Relaxed surfaces of BiLi3O4 (P42/mnm)

Miller indices refer to the conventional cell with roughly a = 8.7 Å, c = 4.2 Å. A slab's termination, or an adsorbate's site, needn't be the most stable one. Unless it was free, the lattice is the bulk crystal's, which may come from another functional.

A (110) slab (8 Bi, 24 Li and 32 O atoms), relaxed in r2SCAN:
64
Lattice="4.2332 0 0 0 12.3221 0 0 0 26.6677" pbc="T T F"
O 0 1.663 7.31
O 0 10.659 7.31
Li 2.117 1.903 7.383
Li 2.117 10.419 7.383
Bi 0 0 8.438
O 2.117 0 8.585
Li 0 2.91 8.801
Li 0 9.412 8.801
O 2.117 3.072 8.857
Li 0 6.161 8.866
O 2.117 6.161 8.884
O 2.117 9.25 8.857
O 0 4.632 10.136
O 0 7.69 10.136
O 0 1.366 10.203
Li 2.117 1.583 10.234
Li 2.117 10.739 10.234
O 0 10.956 10.203
Bi 2.117 4.509 10.258
Bi 2.117 7.813 10.258
O 2.117 6.161 11.645
O 2.117 0 11.733
Bi 0 0 11.829
O 2.117 3.188 11.808
O 2.117 9.134 11.808
Li 0 6.161 11.98
Li 0 3.124 12.057
Li 0 9.198 12.057
O 0 1.493 13.237
O 0 10.829 13.237
Li 2.117 1.745 13.255
Li 2.117 10.577 13.255
Li 2.117 4.416 13.413
O 0 4.668 13.431
O 0 7.654 13.431
Li 2.117 7.906 13.413
Li 0 3.037 14.611
Li 0 9.285 14.611
Li 0 0 14.688
Bi 0 6.161 14.838
O 2.117 2.973 14.86
O 2.117 6.161 14.935
O 2.117 9.349 14.86
O 2.117 0 15.023
Bi 2.117 1.652 16.41
Li 2.117 4.578 16.434
Li 2.117 7.744 16.434
Bi 2.117 10.67 16.41
O 0 1.529 16.531
O 0 4.795 16.465
O 0 7.527 16.465
O 0 10.793 16.531
Li 0 0 17.802
O 2.117 0 17.784
O 2.117 3.089 17.81
O 2.117 9.234 17.81
Li 0 3.251 17.867
Li 0 9.071 17.867
O 2.117 6.161 18.082
Bi 0 6.161 18.229
Li 2.117 4.258 19.285
Li 2.117 8.064 19.285
O 0 4.498 19.358
O 0 7.824 19.358

A (100) slab (8 Bi, 24 Li and 32 O atoms), relaxed in r2SCAN:
64
Lattice="4.2332 0 0 0 8.713 0 0 0 30.0926" pbc="T T F"
O 2.117 3.475 7.111
Li 0 3.147 7.307
Li 2.117 0.804 7.373
O 0 5.515 7.402
O 2.117 7.449 7.396
O 0 1.018 7.49
Bi 2.117 5.426 7.534
Li 0 7.633 7.47
O 2.117 1.081 9.541
Bi 0 1.184 9.517
O 0 3.21 9.647
O 2.117 5.396 9.566
Li 2.117 7.507 9.57
Li 0 5.235 9.732
O 0 7.735 9.702
Li 2.117 3.386 9.805
Li 2.117 5.316 11.567
O 0 0.977 11.656
Li 0 3.452 11.674
Li 2.117 1.131 11.848
O 0 5.514 11.759
Bi 0 7.546 11.848
O 2.117 7.652 11.761
O 2.117 3.288 11.852
Bi 2.117 3.189 13.883
Li 0 5.501 13.896
O 0 7.665 13.881
O 2.117 1.156 13.995
O 0 3.268 13.963
O 2.117 5.334 14.069
Li 2.117 7.821 14.067
Li 0 0.976 14.155
Li 0 7.737 15.937
Li 2.117 0.892 16.026
O 2.117 3.379 16.024
O 0 5.445 16.13
O 2.117 7.557 16.097
O 0 1.048 16.212
Li 0 3.213 16.196
Bi 2.117 5.524 16.209
Bi 0 1.167 18.244
O 2.117 5.425 18.241
Li 2.117 7.582 18.244
O 2.117 1.061 18.332
O 0 3.199 18.334
Li 0 5.261 18.418
O 0 7.736 18.437
Li 2.117 3.397 18.525
Li 2.117 5.327 20.288
O 0 0.978 20.39
Li 0 3.478 20.361
O 0 5.503 20.446
Li 2.117 1.206 20.522
O 2.117 3.317 20.527
Bi 0 7.529 20.575
O 2.117 7.632 20.552
Li 0 1.08 22.623
Bi 2.117 3.287 22.559
O 0 7.695 22.603
O 2.117 1.264 22.697
O 0 3.198 22.69
Li 2.117 7.909 22.72
Li 0 5.566 22.786
O 2.117 5.238 22.982

A (001) slab (12 Bi, 36 Li and 48 O atoms), relaxed in r2SCAN:
96
Lattice="8.713 0 0 0 8.713 0 0 0 25.0431" pbc="T T F"
O 7.758 0.956 7.107
O 0.956 7.758 7.107
O 3.175 0.997 7.162
O 0.997 3.175 7.162
O 5.457 3.256 7.238
Li 3.384 3.384 7.176
Li 5.329 5.329 7.176
O 3.256 5.457 7.238
O 7.716 5.538 7.162
O 5.538 7.716 7.162
Li 5.239 1.107 7.263
Bi 1.174 1.174 7.308
Li 7.606 3.474 7.263
Li 1.107 5.239 7.263
Bi 7.539 7.539 7.308
Li 3.474 7.606 7.263
Bi 5.518 3.195 9.285
Bi 3.195 5.518 9.285
Li 3.405 0.883 9.395
O 1.062 1.062 9.356
O 5.422 1.139 9.355
Li 7.545 1.168 9.429
O 7.574 3.291 9.355
Li 0.883 3.405 9.395
O 3.359 3.359 9.362
Li 7.83 5.308 9.395
O 1.139 5.422 9.355
O 5.354 5.354 9.362
Li 1.168 7.545 9.429
O 3.291 7.574 9.355
O 7.651 7.651 9.356
Li 5.308 7.83 9.395
Li 5.258 0.989 11.447
Li 3.221 3.221 11.407
O 5.449 3.264 11.435
Li 7.724 3.456 11.447
Li 0.989 5.258 11.447
O 3.264 5.449 11.435
Li 5.492 5.492 11.407
Li 3.456 7.724 11.447
O 3.194 1.049 11.465
O 7.739 0.974 11.478
Bi 1.168 1.168 11.508
O 1.049 3.194 11.465
O 7.664 5.519 11.465
Bi 7.545 7.545 11.508
O 0.974 7.739 11.478
O 5.519 7.664 11.465
Bi 5.524 3.189 13.535
Bi 3.189 5.524 13.535
Li 3.367 0.901 13.596
O 1.092 1.092 13.608
Li 7.578 1.135 13.636
O 5.405 1.162 13.578
O 7.551 3.308 13.578
Li 0.901 3.367 13.596
O 3.383 3.383 13.565
O 5.33 5.33 13.565
Li 7.812 5.346 13.596
O 1.162 5.405 13.578
Li 1.135 7.578 13.636
O 3.308 7.551 13.578
O 7.621 7.621 13.608
Li 5.346 7.812 13.596
Li 5.24 0.951 15.648
Li 3.188 3.188 15.614
Li 7.762 3.473 15.648
Li 0.951 5.24 15.648
Li 5.525 5.525 15.614
Li 3.473 7.762 15.648
O 7.715 0.998 15.682
O 3.217 1.065 15.688
O 1.065 3.217 15.688
O 5.418 3.295 15.687
O 3.295 5.418 15.687
O 7.648 5.496 15.688
O 5.496 7.648 15.688
O 0.998 7.715 15.682
Bi 1.162 1.162 15.758
Bi 7.551 7.551 15.758
Bi 5.53 3.183 17.735
Bi 3.183 5.53 17.735
Li 3.249 0.882 17.78
O 1.101 1.101 17.805
Li 0.882 3.249 17.78
Li 7.831 5.464 17.78
O 7.612 7.612 17.805
Li 5.464 7.831 17.78
Li 7.74 0.973 17.867
O 5.354 1.182 17.881
O 3.401 3.401 17.936
O 7.531 3.359 17.881
O 5.312 5.312 17.936
O 1.182 5.354 17.881
O 3.359 7.531 17.881
Li 0.973 7.74 17.867
